Relaxed crystal structures

Hf10Ga7 (P-31m), relaxed in r2SCAN:
{"group": "P-31m", "cell": {"a": 8.083, "c": 5.759}, "sites": [["Hf", "2c", "1/3", "2/3", 0], ["Hf", "2d", "1/3", "2/3", 0.5], ["Hf", "6k", 0.2645, 0, 0.2687], ["Ga", "6k", 0.6156, 0, 0.245], ["Ga", "1a", 0, 0, 0]]}

Hf10Ge7 (P-31m), relaxed in r2SCAN:
{"group": "P-31m", "cell": {"a": 8.064, "c": 5.641}, "sites": [["Hf", "2c", "1/3", "2/3", 0], ["Hf", "2d", "1/3", "2/3", 0.5], ["Hf", "6k", 0.2626, 0, 0.2635], ["Ge", "6k", 0.6095, 0, 0.2468], ["Ge", "1a", 0, 0, 0]]}

Hf6Ge11 (P1), relaxed in r2SCAN:
{"group": "P1", "cell": {"a": 5.312, "b": 8.421, "c": 7.603, "alpha": 96.36, "beta": 79.93, "gamma": 71.52}, "sites": [["Hf", "1a", 0.0127, 0.1187, 0.212], ["Hf", "1a", 0.324, 0.4522, 0.211], ["Hf", "1a", 0.6657, 0.7882, 0.2128], ["Hf", "1a", 0.9717, 0.8746, 0.7914], ["Hf", "1a", 0.644, 0.5571, 0.793], ["Hf", "1a", 0.3065, 0.2169, 0.7953], ["Ge", "1a", 0.2301, 0.006, 0.5096], ["Ge", "1a", 0.5752, 0.3326, 0.508], ["Ge", "1a", 0.9043, 0.6662, 0.4998], ["Ge", "1a", 0.7346, 0.004, 0.5057], ["Ge", "1a", 0.071, 0.3344, 0.5035], ["Ge", "1a", 0.4068, 0.6664, 0.5005], ["Ge", "1a", 0.1178, 0.5637, 0.8937], ["Ge", "1a", 0.4295, 0.9029, 0.8922], ["Ge", "1a", 0.1949, 0.7724, 0.1291], ["Ge", "1a", 0.8573, 0.4159, 0.0779], ["Ge", "1a", 0.5666, 0.1104, 0.0796]]}
